Relaxed structures from a DFT study of H at the Σ3 (112)[1-10] symmetric tilt grain boundary in fcc Rh

They can include metastable forms and reference structures, such as a clean host or a free molecule. Learned potentials proposed many of the starting structures, and made any amorphous part.

A slab (HRh128), relaxed in r2SCAN with the first 24 atoms held:
129
Lattice="5.3749 6.5829 0 -5.3749 6.5829 0 0 0 36.99" pbc="T T F"
Rh -4.706 7.118 16.522
Rh -2.018 7.118 16.522
Rh 0.669 7.118 16.522
Rh 3.356 7.118 16.522
Rh -0.675 2.756 17.149
Rh 2.013 2.756 17.149
Rh -0.675 9.339 17.149
Rh 2.013 9.339 17.149
Rh -2.019 4.884 17.958
Rh 0.669 4.884 17.958
Rh 3.357 4.884 17.958
Rh 0.669 11.467 17.958
Rh 0.669 1.593 19.028
Rh -2.018 8.175 19.028
Rh 0.669 8.175 19.028
Rh 3.356 8.175 19.028
Rh -3.362 6.047 19.837
Rh -0.675 6.047 19.837
Rh 2.013 6.048 19.837
Rh 4.7 6.047 19.837
Rh -2.019 3.826 20.464
Rh 0.669 3.826 20.464
Rh -2.018 10.409 20.464
Rh 0.669 10.409 20.464
Rh -3.362 5.001 6.496
Rh -0.675 5.001 6.496
Rh 2.013 5.001 6.496
Rh -0.675 11.584 6.496
Rh -4.707 7.143 7.215
Rh -2.02 7.143 7.215
Rh 0.668 7.143 7.215
Rh 3.355 7.143 7.215
Rh -0.675 2.734 7.86
Rh 2.012 2.734 7.86
Rh -0.675 9.317 7.86
Rh 2.012 9.317 7.86
Rh -2.019 4.939 8.713
Rh 0.669 4.939 8.713
Rh 3.356 4.939 8.713
Rh 0.669 11.522 8.713
Rh -3.363 7.162 9.509
Rh -0.676 7.162 9.509
Rh 2.012 7.162 9.509
Rh 4.699 7.162 9.509
Rh -2.018 2.76 10.22
Rh 0.669 2.76 10.22
Rh -2.018 9.343 10.22
Rh 0.669 9.343 10.22
Rh -3.361 4.941 11.011
Rh -0.674 4.941 11.011
Rh 2.013 4.941 11.011
Rh -0.674 11.524 11.011
Rh -4.706 7.133 11.807
Rh -2.018 7.133 11.807
Rh 0.669 7.133 11.807
Rh 3.357 7.133 11.807
Rh -0.674 2.756 12.543
Rh 2.013 2.756 12.543
Rh -0.674 9.339 12.542
Rh 2.013 9.339 12.542
Rh -2.018 4.952 13.348
Rh 0.669 4.952 13.348
Rh 3.356 4.952 13.348
Rh 0.669 11.535 13.348
Rh -3.362 7.139 14.148
Rh -0.675 7.139 14.148
Rh 2.013 7.139 14.149
Rh 4.7 7.139 14.148
Rh -2.018 2.741 14.848
Rh 0.669 2.741 14.849
Rh -2.018 9.324 14.848
Rh 0.669 9.324 14.849
Rh -3.362 4.951 15.678
Rh -0.675 4.95 15.678
Rh 2.013 4.95 15.678
Rh -0.675 11.534 15.678
Rh -0.675 1.659 21.308
Rh -3.361 8.242 21.308
Rh -0.672 8.242 21.308
Rh 2.01 8.243 21.308
Rh -4.706 6.034 22.138
Rh -2.019 6.034 22.138
Rh 0.669 6.033 22.136
Rh 3.357 6.034 22.138
Rh -0.674 3.848 22.838
Rh 2.012 3.849 22.838
Rh -0.676 10.432 22.838
Rh 2.013 10.432 22.838
Rh 0.669 1.662 23.642
Rh -2.021 8.245 23.638
Rh 0.668 8.245 23.642
Rh 3.358 8.245 23.638
Rh -0.675 6.046 24.443
Rh 2.013 6.046 24.443
Rh -3.361 6.05 24.444
Rh 4.699 6.05 24.445
Rh -2.018 3.843 25.179
Rh 0.668 3.843 25.181
Rh -2.02 10.425 25.179
Rh 0.669 10.43 25.179
Rh -0.674 1.653 25.981
Rh -3.363 8.236 25.981
Rh -0.67 8.235 25.962
Rh 2.008 8.235 25.962
Rh -4.707 6.052 26.765
Rh -2.019 6.055 26.767
Rh 0.668 6.054 26.765
Rh 3.356 6.054 26.767
Rh -0.676 3.872 27.483
Rh 2.011 3.872 27.483
Rh -0.679 10.453 27.48
Rh 2.013 10.453 27.48
Rh 0.668 1.646 28.285
Rh -2.016 8.23 28.27
Rh 0.667 8.23 28.275
Rh 3.351 8.23 28.271
Rh -3.363 6.028 29.12
Rh -0.676 6.029 29.127
Rh 2.011 6.029 29.127
Rh 4.698 6.028 29.12
Rh -2.022 3.857 29.772
Rh 0.666 3.862 29.774
Rh -2.019 10.44 29.772
Rh 0.666 10.434 29.771
Rh -0.676 1.712 30.519
Rh -3.364 8.296 30.518
Rh -0.677 8.293 30.49
Rh 2.012 8.294 30.489
H 0.669 1.28 31.553
